Relaxed crystal structures

Hf4In2C3 (P-3m1), relaxed in r2SCAN:
{"group": "P-3m1", "cell": {"a": 3.316, "c": 15.261}, "sites": [["C", "1a", 0, 0, 0], ["Hf", "2d", "1/3", "2/3", 0.0839], ["C", "2d", "2/3", "1/3", 0.1793], ["Hf", "2c", 0, 0, 0.2521], ["In", "2d", "1/3", "2/3", 0.4159]]}

Hf4In2C3 (C2/m), no spin, relaxed in r2SCAN:
{"group": "C2/m", "cell": {"a": 5.774, "b": 3.302, "c": 15.128, "beta": 95.23}, "sites": [["C", "2a", 0, 0, 0], ["Hf", "4i", 0.6871, 0, 0.0851], ["C", "4i", 0.3766, 0, 0.1808], ["Hf", "4i", 0.0616, 0, 0.2559], ["In", "4i", 0.7673, 0, 0.4178]]}

Hf4Pb2C3 (P-3m1), relaxed in r2SCAN:
{"group": "P-3m1", "cell": {"a": 3.317, "c": 16.716}, "sites": [["C", "1a", 0, 0, 0], ["Hf", "2d", "1/3", "2/3", 0.0768], ["C", "2d", "2/3", "1/3", 0.1632], ["Hf", "2c", 0, 0, 0.2312], ["Pb", "2d", "1/3", "2/3", 0.3925]]}

Hf4Sn2C3 (P-3m1), no spin, relaxed in r2SCAN:
{"group": "P-3m1", "cell": {"a": 3.326, "c": 15.056}, "sites": [["C", "1a", 0, 0, 0], ["Hf", "2d", "1/3", "2/3", 0.085], ["C", "2d", "2/3", "1/3", 0.1804], ["Hf", "2c", 0, 0, 0.2561], ["Sn", "2d", "1/3", "2/3", 0.415]]}

Hf4Tl2C3 (C2/m), relaxed in r2SCAN:
{"group": "C2/m", "cell": {"a": 5.801, "b": 3.323, "c": 15.3, "beta": 93.33}, "sites": [["C", "2a", 0, 0, 0], ["Hf", "4i", 0.6796, 0, 0.0833], ["C", "4i", 0.3606, 0, 0.1787], ["Hf", "4i", 0.0387, 0, 0.2505], ["Tl", "4i", 0.7301, 0, 0.414]]}

Hf4Tl2C3 (R-3m), no spin, relaxed in r2SCAN:
{"group": "R-3m", "cell": {"a": 3.329, "c": 46.506}, "sites": [["C", "3a", 0, 0, 0], ["Hf", "6c", 0, 0, 0.3608], ["C", "6c", 0, 0, 0.2746], ["Hf", "6c", 0, 0, 0.0825], ["Tl", "6c", 0, 0, 0.4692]]}

Hf4Pb2C3 (R-3m), relaxed in r2SCAN:
{"group": "R-3m", "cell": {"a": 3.319, "c": 49.602}, "sites": [["C", "3a", 0, 0, 0], ["Hf", "6c", 0, 0, 0.3592], ["C", "6c", 0, 0, 0.2784], ["Hf", "6c", 0, 0, 0.0778], ["Pb", "6c", 0, 0, 0.4646]]}

Hf4C3Bi2 (R-3m), relaxed in r2SCAN:
{"group": "R-3m", "cell": {"a": 3.342, "c": 51.206}, "sites": [["C", "3a", 0, 0, 0], ["Hf", "6c", 0, 0, 0.3584], ["C", "6c", 0, 0, 0.2803], ["Hf", "6c", 0, 0, 0.0752], ["Bi", "6c", 0, 0, 0.4575]]}

Hf4PbC3Bi (P2/m), relaxed in r2SCAN:
{"group": "P2/m", "cell": {"a": 5.77, "b": 3.325, "c": 16.978, "beta": 90.4}, "sites": [["C", "1a", 0, 0, 0], ["C", "1e", 0.5, 0.5, 0], ["Hf", "2m", 0.3344, 0, 0.0753], ["Hf", "2n", 0.8352, 0.5, 0.0758], ["C", "2m", 0.6704, 0, 0.1609], ["C", "2n", 0.1698, 0.5, 0.1599], ["Hf", "2m", 0.0068, 0, 0.2271], ["Hf", "2n", 0.5027, 0.5, 0.2272], ["Pb", "2m", 0.3391, 0, 0.3893], ["Bi", "2n", 0.8391, 0.5, 0.3746]]}

Hf6Hg4C5 (P-3m1), relaxed in r2SCAN:
{"group": "P-3m1", "cell": {"a": 3.311, "c": 25.164}, "sites": [["C", "1a", 0, 0, 0], ["Hf", "2d", "1/3", "2/3", 0.0521], ["C", "2d", "2/3", "1/3", 0.1065], ["Hf", "2c", 0, 0, 0.1561], ["C", "2d", "1/3", "2/3", 0.2147], ["Hf", "2d", "2/3", "1/3", 0.2591], ["Hg", "2c", 0, 0, 0.3524], ["Hg", "2d", "1/3", "2/3", 0.4506]]}

Hf4TlC3Bi (P21/m), relaxed in PBEsol:
{"group": "P2_1/m", "cell": {"a": 5.73, "b": 3.306, "c": 15.897, "beta": 96.56}, "sites": [["C", "2e", 0.2499, 0.25, 0], ["Hf", "2e", 0.1083, 0.75, 0.0805], ["Hf", "2e", 0.6092, 0.25, 0.0805], ["C", "2e", 0.4706, 0.75, 0.1702], ["C", "2e", 0.9708, 0.25, 0.171], ["Hf", "2e", 0.8259, 0.75, 0.2427], ["Hf", "2e", 0.3273, 0.25, 0.2412], ["Tl", "2e", 0.2106, 0.75, 0.3965], ["Bi", "2e", 0.7097, 0.25, 0.4011]]}

Hf2Ta2Pb2C3 (R-3m), relaxed in r2SCAN:
{"group": "R-3m", "cell": {"a": 3.24, "c": 49.495}, "sites": [["C", "3a", 0, 0, 0], ["Ta", "6c", 0, 0, 0.3593], ["C", "6c", 0, 0, 0.2819], ["Hf", "6c", 0, 0, 0.0764], ["Pb", "6c", 0, 0, 0.4636]]}

Hf4Pb2C3 (C2/m), no spin, relaxed in r2SCAN:
{"group": "C2/m", "cell": {"a": 5.769, "b": 3.31, "c": 16.448, "beta": 94.03}, "sites": [["C", "2a", 0, 0, 0], ["Hf", "4i", 0.3489, 0, 0.0782], ["C", "4i", 0.7001, 0, 0.1662], ["Hf", "4i", 0.0474, 0, 0.2354], ["Pb", "4i", 0.3972, 0, 0.3966]]}

Hf4Pb2C3 (P-6m2), relaxed in r2SCAN:
{"group": "P-6m2", "cell": {"a": 3.338, "c": 31.698}, "sites": [["Pb", "1e", "2/3", "1/3", 0], ["Hf", "2g", 0, 0, 0.0779], ["C", "2h", "1/3", "2/3", 0.113], ["Hf", "2i", "2/3", "1/3", 0.1585], ["C", "2g", 0, 0, 0.1989], ["Hf", "2h", "1/3", "2/3", 0.2389], ["C", "2i", "2/3", "1/3", 0.2848], ["Hf", "2g", 0, 0, 0.3199], ["Pb", "2h", "1/3", "2/3", 0.4022], ["Pb", "1f", "2/3", "1/3", 0.5]]}

Hf4Pb2C3 (R-3m), relaxed in r2SCAN:
{"group": "R-3m", "cell": {"a": 3.335, "c": 144.17}, "sites": [["C", "3a", 0, 0, 0], ["Hf", "6c", 0, 0, 0.3245], ["C", "6c", 0, 0, 0.3522], ["Hf", "6c", 0, 0, 0.0266], ["Pb", "6c", 0, 0, 0.2896], ["Hf", "6c", 0, 0, 0.0608], ["C", "6c", 0, 0, 0.4019], ["Hf", "6c", 0, 0, 0.2548], ["C", "6c", 0, 0, 0.0875], ["Hf", "6c", 0, 0, 0.4296], ["C", "6c", 0, 0, 0.227], ["Hf", "6c", 0, 0, 0.1141], ["Pb", "6c", 0, 0, 0.466], ["Pb", "6c", 0, 0, 0.1565]]}

Hf4Pb2C3 (P-6m2), no spin, relaxed in r2SCAN:
{"group": "P-6m2", "cell": {"a": 3.336, "c": 32.015}, "sites": [["Pb", "1e", "2/3", "1/3", 0], ["Hf", "2g", 0, 0, 0.0771], ["C", "2h", "1/3", "2/3", 0.1119], ["Hf", "2i", "2/3", "1/3", 0.1569], ["C", "2g", 0, 0, 0.1969], ["Hf", "2h", "1/3", "2/3", 0.2366], ["C", "2i", "2/3", "1/3", 0.2819], ["Hf", "2g", 0, 0, 0.3169], ["Pb", "2h", "1/3", "2/3", 0.3977], ["Pb", "1d", "1/3", "2/3", 0.5]]}
